Relaxed surfaces of NaNSn (P63mc)

Miller indices refer to the conventional cell with roughly a = 3.3 Å, c = 10.8 Å. A slab's termination, or an adsorbate's site, needn't be the most stable one. Unless it was free, the lattice is the bulk crystal's, which may come from another functional.

A (20-21) slab (16 N, 16 Na and 16 Sn atoms), relaxed in r2SCAN+rVV10 with the first 19 atoms held:
48
Lattice="3.3129 0 0 1.6564 22.1462 0 0 0 27.0167" pbc="T T F"
N 3.313 0.953 11.407
N 3.313 17.532 11.644
Na 1.656 10.405 11.677
Sn 3.313 7.464 12.258
Na 1.656 15.849 12.388
Sn 1.656 1.896 12.495
N 3.313 11.84 12.829
N 1.656 6.273 13.066
Na 1.656 21.292 13.1
Sn 3.313 18.351 13.68
Na 3.313 4.59 13.811
Sn 1.656 12.784 13.917
N 1.656 0.581 14.252
Na 3.313 10.033 14.522
N 1.656 17.16 14.489
Sn 1.656 7.092 15.102
Na 3.313 15.477 15.233
Sn 3.313 1.525 15.339
N 1.656 11.469 15.674
Na 1.656 22.054 7.367
Sn 3.313 18.628 7.714
N 1.656 0.98 8.59
Na 3.313 10.909 8.711
N 1.656 17.786 8.791
Sn 1.656 7.528 9.098
Sn 3.313 2.039 9.437
Na 3.313 16.119 9.626
N 1.656 11.965 9.959
N 3.313 6.712 10.162
Na 3.313 21.623 10.398
Na 1.656 4.818 10.776
Sn 1.656 18.705 10.842
Sn 3.313 12.975 10.864
N 3.313 5.906 15.833
Na 3.313 20.788 16.101
Na 1.656 4.201 16.457
Sn 1.656 17.882 16.644
Sn 3.313 12.356 16.817
N 3.313 0.341 17.204
Na 1.656 9.42 17.244
N 3.313 16.71 17.255
Sn 3.313 6.412 18.052
Na 1.656 15.288 18.103
Sn 1.656 0.813 18.453
N 3.313 10.959 18.533
N 1.656 5.165 18.591
Na 3.313 3.87 19.582
Sn 1.656 10.907 19.865

A (0001) slab (8 N, 8 Na and 8 Sn atoms), relaxed in r2SCAN+rVV10 with the first 8 atoms held:
24
Lattice="6.6257 0 0 -3.3129 5.7381 0 0 0 25.7998" pbc="T T F"
Na 0 0 12.9
Na 3.313 0 12.9
Na -1.656 2.869 12.9
Na 1.656 2.869 12.9
N 1.656 0.956 14.472
N 4.969 0.956 14.472
N 0 3.825 14.472
N 3.313 3.825 14.472
Na 0.019 0.011 7.522
Na 3.294 0.011 7.522
Na 1.656 2.847 7.522
N 1.656 4.782 8.885
N 0.04 1.889 8.957
N 3.272 1.889 8.957
N -1.656 4.828 8.957
Sn 4.969 0.978 9.985
Sn -0.019 3.814 9.985
Sn 3.332 3.814 9.985
Sn 1.656 0.956 10.103
Sn 0.004 1.91 15.564
Sn 3.309 1.91 15.564
Sn -1.656 4.787 15.564
Sn 1.656 4.782 15.55
Na -1.656 2.869 18.001
